Relaxed structures: Pm-3m HoMg(100) on Fm-3m ScSe(100)

1 cell of HoMg(100) on 1 of ScSe(100), with [001] along [011]; the film is strained by +2.5% and +2.5% in the plane and −2.8% along its normal. The learned potential PET-MAD placed the film on the substrate, for up to three pairs of terminations. DFT then relaxed up to 6 Å on each side of the interface, with the rest of the substrate held and the rest of the film rigid, and the same atoms of each slab alone.

The interface (4 Ho, 4 Mg, 5 Sc and 5 Se atoms), relaxed in r2SCAN+rVV10:
18
Lattice="3.8564 0 0 0 3.8564 0 0 0 40.32" pbc="T T F"
Se 1.926 1.918 6.807
Sc 3.855 3.846 7.163
Sc 1.927 1.918 9.59
Se 3.854 3.847 9.73
Sc 0 0 12.38
Se 1.928 1.928 12.38
Sc 1.925 1.926 15.093
Se 3.853 3.854 15.113
Se 1.923 1.925 17.732
Sc 3.851 3.853 17.859
Ho 1.921 1.925 20.491
Mg 3.849 3.853 22.26
Ho 1.92 1.925 24.125
Mg 3.848 3.853 25.955
Ho 1.92 1.924 27.785
Mg 3.849 3.852 29.618
Ho 1.917 1.924 31.494
Mg 3.848 3.852 33.398

The strained slab of Pm-3m HoMg(100) alone (4 Ho and 4 Mg atoms), relaxed in r2SCAN+rVV10:
8
Lattice="3.8564 0 0 0 3.8564 0 0 0 26.88" pbc="T T F"
Ho 1.924 1.923 7.005
Mg 3.853 3.851 8.76
Ho 1.925 1.922 10.609
Mg 3.854 3.85 12.476
Ho 1.926 1.921 14.306
Mg 3.855 3.849 16.139
Ho 1.923 1.921 18.014
Mg 3.854 3.849 19.918

The interface (4 Ho, 4 Mg, 5 Sc and 5 Se atoms), relaxed in r2SCAN+rVV10:
18
Lattice="3.8564 0 0 0 3.8564 0 0 0 40.32" pbc="T T F"
Se 1.926 1.918 6.995
Sc 3.855 3.846 7.351
Sc 1.927 1.918 9.778
Se 3.854 3.847 9.918
Sc 0 0 12.568
Se 1.928 1.928 12.568
Sc 1.935 1.927 15.185
Se 0.007 3.856 15.38
Se 1.938 1.928 17.899
Sc 0.011 3.856 18.585
Mg 1.943 1.928 20.551
Ho 0.015 3.856 22.312
Mg 1.945 1.928 24.133
Ho 0.018 3.856 25.956
Mg 1.946 1.928 27.786
Ho 0.013 0.002 29.654
Mg 1.945 1.931 31.511
Ho 0.014 0.001 33.298

The strained slab of Pm-3m HoMg(100) alone (4 Ho and 4 Mg atoms), relaxed in r2SCAN+rVV10:
8
Lattice="3.8564 0 0 0 3.8564 0 0 0 26.88" pbc="T T F"
Mg 1.959 1.928 6.965
Ho 0.031 0 8.897
Mg 1.959 1.928 10.758
Ho 0.031 0 12.575
Mg 1.959 1.928 14.405
Ho 0.027 0.002 16.273
Mg 1.959 1.932 18.129
Ho 0.028 0.002 19.916
